Relaxed structures from a DFT study of CH3OH adsorbed on Si-terminated NiSi2(111)

They can include metastable forms and reference structures, such as a clean host or a free molecule. Learned potentials proposed many of the starting structures, and made any amorphous part.

A slab (CH4Ni36OSi72), relaxed in rev-vdW-DF2 with the first 54 atoms held:
114
Lattice="11.5344 0 0 -5.7672 9.9891 0 0 0 27.5" pbc="T T F"
Si 0 2.22 6
Si 3.845 2.22 6
Si 7.69 2.22 6
Si -1.922 5.55 6
Si 1.922 5.55 6
Si 5.767 5.55 6
Si -3.845 8.879 6
Si 0 8.879 6
Si 3.845 8.879 6
Ni 1.922 1.11 6.785
Ni 5.767 1.11 6.785
Ni 9.612 1.11 6.785
Ni 0 4.44 6.785
Ni 3.845 4.44 6.785
Ni 7.69 4.44 6.785
Ni -1.922 7.769 6.785
Ni 1.922 7.769 6.785
Ni 5.767 7.769 6.785
Si 0 0 7.57
Si 3.845 0 7.57
Si 7.69 0 7.57
Si -1.922 3.33 7.57
Si 1.922 3.33 7.57
Si 5.767 3.33 7.57
Si -3.845 6.659 7.57
Si 0 6.659 7.57
Si 3.845 6.659 7.57
Si 1.922 1.11 9.139
Si 5.767 1.11 9.139
Si 9.612 1.11 9.139
Si 0 4.44 9.139
Si 3.845 4.44 9.139
Si 7.69 4.44 9.139
Si -1.922 7.769 9.139
Si 1.922 7.769 9.139
Si 5.767 7.769 9.139
Ni 0 0 9.924
Ni 3.845 0 9.924
Ni 7.69 0 9.924
Ni -1.922 3.33 9.924
Ni 1.922 3.33 9.924
Ni 5.767 3.33 9.924
Ni -3.845 6.659 9.924
Ni 0 6.659 9.924
Ni 3.845 6.659 9.924
Si 0 2.22 10.709
Si 3.845 2.22 10.709
Si 7.69 2.22 10.709
Si -1.922 5.55 10.709
Si 1.922 5.55 10.709
Si 5.767 5.55 10.709
Si -3.845 8.879 10.709
Si 0 8.879 10.709
Si 3.845 8.879 10.709
Si -1.888 3.31 12.272
Si 1.955 3.309 12.271
Si 5.801 3.312 12.274
Si -3.809 6.642 12.271
Si 0.031 6.634 12.272
Si 3.877 6.643 12.271
Si -5.733 9.97 12.274
Si -1.889 9.967 12.271
Si 1.956 9.966 12.272
Ni 0.037 2.201 13.066
Ni 3.879 2.196 13.061
Ni 7.728 2.197 13.061
Ni -1.889 5.526 13.071
Ni 1.959 5.527 13.066
Ni 5.804 5.535 13.055
Ni 0.035 8.849 13.063
Ni -3.807 8.858 13.068
Ni 3.88 8.859 13.066
Si 1.958 1.087 13.85
Si 5.807 1.082 13.827
Si 9.655 1.087 13.849
Si 3.888 4.416 13.843
Si 0.038 4.417 13.854
Si 7.723 4.415 13.853
Si -1.886 7.744 13.856
Si 1.963 7.745 13.851
Si 5.806 7.751 13.851
Si 0.058 2.196 15.447
Si 3.883 2.176 15.438
Si 7.768 2.176 15.439
Si -1.878 5.513 15.45
Si 1.987 5.512 15.445
Si 5.824 5.557 15.43
Si 0.053 8.845 15.439
Si 3.895 8.846 15.447
Si -3.782 8.848 15.453
Ni 5.827 1.076 16.123
Ni 3.919 4.405 16.146
Ni 1.976 1.079 16.161
Ni 9.675 1.078 16.16
Ni 0.055 4.41 16.164
Ni 7.728 4.404 16.163
Ni -1.867 7.735 16.168
Ni 1.978 7.733 16.163
Ni 5.823 7.751 16.164
Si 5.826 3.284 16.816
Si -1.876 3.302 16.899
Si 1.989 3.305 16.898
Si -3.796 6.621 16.904
Si 0.055 6.628 16.864
Si 3.905 6.62 16.896
Si -5.71 9.963 16.874
Si -1.856 9.966 16.905
Si 1.973 9.961 16.891
H 5.306 2.003 18.824
O 5.746 2.886 18.766
H 4.128 4.019 19.511
H 5.759 4.777 19.565
C 5.193 3.852 19.719
H 5.357 3.464 20.73

A slab (CH4Ni36OSi72), relaxed in rev-vdW-DF2 with the first 54 atoms held:
114
Lattice="11.5344 0 0 -5.7672 9.9891 0 0 0 27.5" pbc="T T F"
Si 0 2.22 6
Si 3.845 2.22 6
Si 7.69 2.22 6
Si -1.922 5.55 6
Si 1.922 5.55 6
Si 5.767 5.55 6
Si -3.845 8.879 6
Si 0 8.879 6
Si 3.845 8.879 6
Ni 1.922 1.11 6.785
Ni 5.767 1.11 6.785
Ni 9.612 1.11 6.785
Ni 0 4.44 6.785
Ni 3.845 4.44 6.785
Ni 7.69 4.44 6.785
Ni -1.922 7.769 6.785
Ni 1.922 7.769 6.785
Ni 5.767 7.769 6.785
Si 0 0 7.57
Si 3.845 0 7.57
Si 7.69 0 7.57
Si -1.922 3.33 7.57
Si 1.922 3.33 7.57
Si 5.767 3.33 7.57
Si -3.845 6.659 7.57
Si 0 6.659 7.57
Si 3.845 6.659 7.57
Si 1.922 1.11 9.139
Si 5.767 1.11 9.139
Si 9.612 1.11 9.139
Si 0 4.44 9.139
Si 3.845 4.44 9.139
Si 7.69 4.44 9.139
Si -1.922 7.769 9.139
Si 1.922 7.769 9.139
Si 5.767 7.769 9.139
Ni 0 0 9.924
Ni 3.845 0 9.924
Ni 7.69 0 9.924
Ni -1.922 3.33 9.924
Ni 1.922 3.33 9.924
Ni 5.767 3.33 9.924
Ni -3.845 6.659 9.924
Ni 0 6.659 9.924
Ni 3.845 6.659 9.924
Si 0 2.22 10.709
Si 3.845 2.22 10.709
Si 7.69 2.22 10.709
Si -1.922 5.55 10.709
Si 1.922 5.55 10.709
Si 5.767 5.55 10.709
Si -3.845 8.879 10.709
Si 0 8.879 10.709
Si 3.845 8.879 10.709
Si -1.89 3.308 12.271
Si 1.957 3.31 12.272
Si 5.801 3.309 12.274
Si -3.814 6.64 12.271
Si 0.032 6.639 12.274
Si 3.881 6.642 12.272
Si -5.73 9.975 12.272
Si -1.888 9.971 12.271
Si 1.958 9.971 12.271
Ni 0.037 2.203 13.071
Ni 3.88 2.197 13.065
Ni 7.727 2.197 13.068
Ni -1.892 5.525 13.055
Ni 1.962 5.528 13.061
Ni 5.802 5.529 13.066
Ni -3.807 8.859 13.066
Ni 0.038 8.862 13.061
Ni 3.889 8.865 13.062
Si 5.805 1.091 13.85
Si 3.886 4.414 13.849
Si -1.88 7.744 13.843
Si 1.967 7.75 13.827
Si 1.961 1.088 13.854
Si 9.652 1.091 13.856
Si 0.038 4.423 13.852
Si 7.725 4.415 13.851
Si 5.809 7.747 13.851
Si 0.053 2.2 15.45
Si 3.894 2.182 15.447
Si -1.901 5.497 15.429
Si 1.999 5.503 15.439
Si 5.821 5.522 15.447
Si -3.78 8.842 15.445
Si 0.057 8.868 15.438
Si 3.901 8.85 15.439
Si 7.747 2.181 15.453
Ni -1.855 7.722 16.146
Ni 1.982 7.734 16.123
Ni 1.975 1.077 16.164
Ni 5.82 1.079 16.161
Ni 9.669 1.079 16.168
Ni 0.049 4.425 16.162
Ni 3.903 4.401 16.16
Ni 7.733 4.4 16.164
Ni 5.826 7.739 16.163
Si 0.068 6.631 16.815
Si -1.865 3.307 16.904
Si 1.969 3.304 16.899
Si 5.818 3.293 16.874
Si -3.781 6.627 16.896
Si 3.895 6.63 16.891
Si -1.868 9.944 16.898
Si 1.975 9.943 16.906
Si -5.713 9.957 16.864
O 0.378 6.896 18.765
H 0.937 7.709 18.821
H -1.398 7.756 19.513
H -1.262 5.962 19.571
C -0.732 6.908 19.721
H -0.309 6.957 20.73

A slab (CH4Ni36OSi72), relaxed in rev-vdW-DF2 with the first 54 atoms held:
114
Lattice="11.5344 0 0 -5.7672 9.9891 0 0 0 27.5" pbc="T T F"
Si 0 2.22 6
Si 3.845 2.22 6
Si 7.69 2.22 6
Si -1.922 5.55 6
Si 1.922 5.55 6
Si 5.767 5.55 6
Si -3.845 8.879 6
Si 0 8.879 6
Si 3.845 8.879 6
Ni 1.922 1.11 6.785
Ni 5.767 1.11 6.785
Ni 9.612 1.11 6.785
Ni 0 4.44 6.785
Ni 3.845 4.44 6.785
Ni 7.69 4.44 6.785
Ni -1.922 7.769 6.785
Ni 1.922 7.769 6.785
Ni 5.767 7.769 6.785
Si 0 0 7.57
Si 3.845 0 7.57
Si 7.69 0 7.57
Si -1.922 3.33 7.57
Si 1.922 3.33 7.57
Si 5.767 3.33 7.57
Si -3.845 6.659 7.57
Si 0 6.659 7.57
Si 3.845 6.659 7.57
Si 1.922 1.11 9.139
Si 5.767 1.11 9.139
Si 9.612 1.11 9.139
Si 0 4.44 9.139
Si 3.845 4.44 9.139
Si 7.69 4.44 9.139
Si -1.922 7.769 9.139
Si 1.922 7.769 9.139
Si 5.767 7.769 9.139
Ni 0 0 9.924
Ni 3.845 0 9.924
Ni 7.69 0 9.924
Ni -1.922 3.33 9.924
Ni 1.922 3.33 9.924
Ni 5.767 3.33 9.924
Ni -3.845 6.659 9.924
Ni 0 6.659 9.924
Ni 3.845 6.659 9.924
Si 0 2.22 10.709
Si 3.845 2.22 10.709
Si 7.69 2.22 10.709
Si -1.922 5.55 10.709
Si 1.922 5.55 10.709
Si 5.767 5.55 10.709
Si -3.845 8.879 10.709
Si 0 8.879 10.709
Si 3.845 8.879 10.709
Si -1.885 3.315 12.272
Si 1.957 3.311 12.271
Si 5.803 3.312 12.271
Si -3.812 6.637 12.271
Si 0.035 6.639 12.272
Si 3.878 6.639 12.274
Si -5.737 9.969 12.271
Si -1.89 9.969 12.274
Si 1.959 9.971 12.272
Ni 0.038 2.2 13.066
Ni 3.882 2.202 13.061
Ni 7.733 2.205 13.063
Ni -1.885 5.532 13.071
Ni 1.958 5.527 13.066
Ni 5.804 5.527 13.068
Ni -3.814 8.854 13.055
Ni 0.039 8.857 13.061
Ni 3.88 8.858 13.066
Si 1.965 1.085 13.843
Si 5.811 1.09 13.828
Si 3.883 4.42 13.85
Si 1.964 7.743 13.849
Si 9.653 1.087 13.851
Si 0.039 4.418 13.854
Si 7.73 4.42 13.856
Si 5.803 7.745 13.851
Si -1.884 7.753 13.852
Si 0.065 2.183 15.445
Si 3.902 2.209 15.438
Si 7.746 2.19 15.439
Si -1.869 5.529 15.45
Si 1.972 5.511 15.447
Si -3.823 8.827 15.43
Si 0.077 8.833 15.439
Si 3.899 8.852 15.447
Si 5.825 5.511 15.452
Ni 1.99 1.063 16.146
Ni 5.826 1.075 16.124
Ni 9.671 1.08 16.163
Ni 0.053 4.407 16.164
Ni 3.898 4.409 16.161
Ni 7.747 4.409 16.168
Ni 1.981 7.73 16.16
Ni 5.811 7.729 16.164
Ni -1.873 7.754 16.163
Si -1.853 9.96 16.816
Si -1.868 3.297 16.864
Si 1.977 3.284 16.898
Si 5.82 3.284 16.905
Si -3.788 6.636 16.904
Si 0.047 6.633 16.899
Si 3.896 6.623 16.874
Si -5.703 9.957 16.896
Si 1.972 9.959 16.891
O 4.219 0.23 18.768
H 4.769 1.049 18.83
H 2.434 1.074 19.516
H -3.187 9.27 19.561
C 3.105 0.229 19.72
H 3.524 0.273 20.732

A slab (CH4Ni36OSi72), relaxed in rev-vdW-DF2 with the first 54 atoms held:
114
Lattice="11.5344 0 0 -5.7672 9.9891 0 0 0 27.5" pbc="T T F"
Si 0 2.22 6
Si 3.845 2.22 6
Si 7.69 2.22 6
Si -1.922 5.55 6
Si 1.922 5.55 6
Si 5.767 5.55 6
Si -3.845 8.879 6
Si 0 8.879 6
Si 3.845 8.879 6
Ni 1.922 1.11 6.785
Ni 5.767 1.11 6.785
Ni 9.612 1.11 6.785
Ni 0 4.44 6.785
Ni 3.845 4.44 6.785
Ni 7.69 4.44 6.785
Ni -1.922 7.769 6.785
Ni 1.922 7.769 6.785
Ni 5.767 7.769 6.785
Si 0 0 7.57
Si 3.845 0 7.57
Si 7.69 0 7.57
Si -1.922 3.33 7.57
Si 1.922 3.33 7.57
Si 5.767 3.33 7.57
Si -3.845 6.659 7.57
Si 0 6.659 7.57
Si 3.845 6.659 7.57
Si 1.922 1.11 9.139
Si 5.767 1.11 9.139
Si 9.612 1.11 9.139
Si 0 4.44 9.139
Si 3.845 4.44 9.139
Si 7.69 4.44 9.139
Si -1.922 7.769 9.139
Si 1.922 7.769 9.139
Si 5.767 7.769 9.139
Ni 0 0 9.924
Ni 3.845 0 9.924
Ni 7.69 0 9.924
Ni -1.922 3.33 9.924
Ni 1.922 3.33 9.924
Ni 5.767 3.33 9.924
Ni -3.845 6.659 9.924
Ni 0 6.659 9.924
Ni 3.845 6.659 9.924
Si 0 2.22 10.709
Si 3.845 2.22 10.709
Si 7.69 2.22 10.709
Si -1.922 5.55 10.709
Si 1.922 5.55 10.709
Si 5.767 5.55 10.709
Si -3.845 8.879 10.709
Si 0 8.879 10.709
Si 3.845 8.879 10.709
Si -1.891 3.313 12.271
Si 1.956 3.311 12.271
Si 5.797 3.315 12.272
Si -3.809 6.637 12.271
Si 0.034 6.639 12.274
Si 3.878 6.639 12.272
Si -5.733 9.969 12.274
Si -1.886 9.97 12.27
Si 1.954 9.971 12.272
Ni 0.035 2.202 13.061
Ni 3.88 2.2 13.067
Ni 7.719 2.205 13.061
Ni -1.886 5.527 13.069
Ni 1.96 5.527 13.065
Ni 5.804 5.532 13.071
Ni -3.803 8.855 13.054
Ni 0.037 8.858 13.067
Ni 3.878 8.857 13.062
Si 1.958 1.085 13.842
Si 9.646 1.09 13.827
Si -1.88 7.745 13.849
Si 5.804 1.088 13.852
Si 0.04 4.42 13.85
Si 3.884 4.418 13.854
Si 7.727 4.42 13.855
Si 1.959 7.744 13.85
Si 5.808 7.753 13.852
Si 0.053 2.209 15.439
Si 3.89 2.184 15.445
Si 7.743 2.191 15.439
Si 1.983 5.513 15.448
Si 5.824 5.53 15.45
Si -3.756 8.827 15.429
Si 3.879 8.834 15.441
Si 0.058 8.853 15.447
Si -1.869 5.51 15.451
Ni 1.966 1.063 16.146
Ni 9.663 1.077 16.122
Ni 5.819 1.081 16.163
Ni 0.058 4.409 16.162
Ni 3.904 4.407 16.163
Ni 7.744 4.41 16.168
Ni -1.854 7.729 16.162
Ni 1.975 7.732 16.163
Ni 5.83 7.755 16.163
Si -5.724 9.962 16.817
Si -1.866 3.285 16.905
Si 1.977 3.285 16.897
Si 5.823 3.298 16.865
Si -3.791 6.636 16.902
Si 0.059 6.624 16.874
Si 3.909 6.635 16.901
Si -1.876 9.957 16.895
Si 1.983 9.96 16.893
O 11.253 0.247 18.765
H 10.69 1.058 18.81
H 1.485 1.132 19.51
H -4.4 9.327 19.583
C 0.826 0.28 19.724
H 0.401 0.334 20.732

A slab (CH4Ni36OSi72), relaxed in rev-vdW-DF2 with the first 54 atoms held:
114
Lattice="11.5344 0 0 -5.7672 9.9891 0 0 0 27.5" pbc="T T F"
Si 0 2.22 6
Si 3.845 2.22 6
Si 7.69 2.22 6
Si -1.922 5.55 6
Si 1.922 5.55 6
Si 5.767 5.55 6
Si -3.845 8.879 6
Si 0 8.879 6
Si 3.845 8.879 6
Ni 1.922 1.11 6.785
Ni 5.767 1.11 6.785
Ni 9.612 1.11 6.785
Ni 0 4.44 6.785
Ni 3.845 4.44 6.785
Ni 7.69 4.44 6.785
Ni -1.922 7.769 6.785
Ni 1.922 7.769 6.785
Ni 5.767 7.769 6.785
Si 0 0 7.57
Si 3.845 0 7.57
Si 7.69 0 7.57
Si -1.922 3.33 7.57
Si 1.922 3.33 7.57
Si 5.767 3.33 7.57
Si -3.845 6.659 7.57
Si 0 6.659 7.57
Si 3.845 6.659 7.57
Si 1.922 1.11 9.139
Si 5.767 1.11 9.139
Si 9.612 1.11 9.139
Si 0 4.44 9.139
Si 3.845 4.44 9.139
Si 7.69 4.44 9.139
Si -1.922 7.769 9.139
Si 1.922 7.769 9.139
Si 5.767 7.769 9.139
Ni 0 0 9.924
Ni 3.845 0 9.924
Ni 7.69 0 9.924
Ni -1.922 3.33 9.924
Ni 1.922 3.33 9.924
Ni 5.767 3.33 9.924
Ni -3.845 6.659 9.924
Ni 0 6.659 9.924
Ni 3.845 6.659 9.924
Si 0 2.22 10.709
Si 3.845 2.22 10.709
Si 7.69 2.22 10.709
Si -1.922 5.55 10.709
Si 1.922 5.55 10.709
Si 5.767 5.55 10.709
Si -3.845 8.879 10.709
Si 0 8.879 10.709
Si 3.845 8.879 10.709
Si -1.892 3.315 12.272
Si 1.954 3.313 12.271
Si 5.801 3.311 12.271
Si -3.811 6.639 12.272
Si 0.036 6.637 12.271
Si 3.879 6.639 12.274
Si -5.736 9.971 12.272
Si -1.888 9.969 12.274
Si 1.959 9.97 12.27
Ni 0.029 2.204 13.061
Ni 3.88 2.202 13.061
Ni 7.725 2.2 13.067
Ni -1.886 5.532 13.071
Ni 1.959 5.527 13.069
Ni 5.805 5.527 13.065
Ni -3.812 8.856 13.062
Ni 0.042 8.855 13.054
Ni 3.882 8.858 13.067
Si 1.956 1.09 13.827
Si 5.803 1.084 13.842
Si 1.965 7.745 13.849
Si 9.649 1.087 13.852
Si 0.038 4.42 13.855
Si 3.885 4.42 13.851
Si 7.729 4.418 13.854
Si 5.803 7.743 13.851
Si -1.882 7.753 13.851
Si 0.054 2.191 15.439
Si 3.898 2.21 15.438
Si 7.735 2.183 15.445
Si -1.865 5.529 15.45
Si 5.828 5.512 15.448
Si -3.811 8.833 15.441
Si 0.089 8.827 15.429
Si 3.904 8.852 15.447
Si 1.976 5.51 15.451
Ni 1.975 1.076 16.124
Ni 5.811 1.063 16.146
Ni 9.664 1.08 16.163
Ni 0.055 4.409 16.168
Ni 3.903 4.409 16.162
Ni 7.749 4.407 16.164
Ni 1.991 7.729 16.162
Ni 5.82 7.731 16.163
Ni -1.859 7.754 16.162
Si -1.879 9.961 16.815
Si -1.867 3.298 16.865
Si 1.98 3.285 16.905
Si 5.822 3.284 16.898
Si -3.781 6.635 16.901
Si 0.054 6.636 16.902
Si 3.905 6.623 16.875
Si -5.707 9.96 16.893
Si 1.969 9.957 16.894
O 3.577 0.227 18.765
H 3.033 1.05 18.83
H 5.37 1.05 19.517
H -0.564 9.247 19.558
C 4.69 0.213 19.719
H 4.271 0.259 20.73
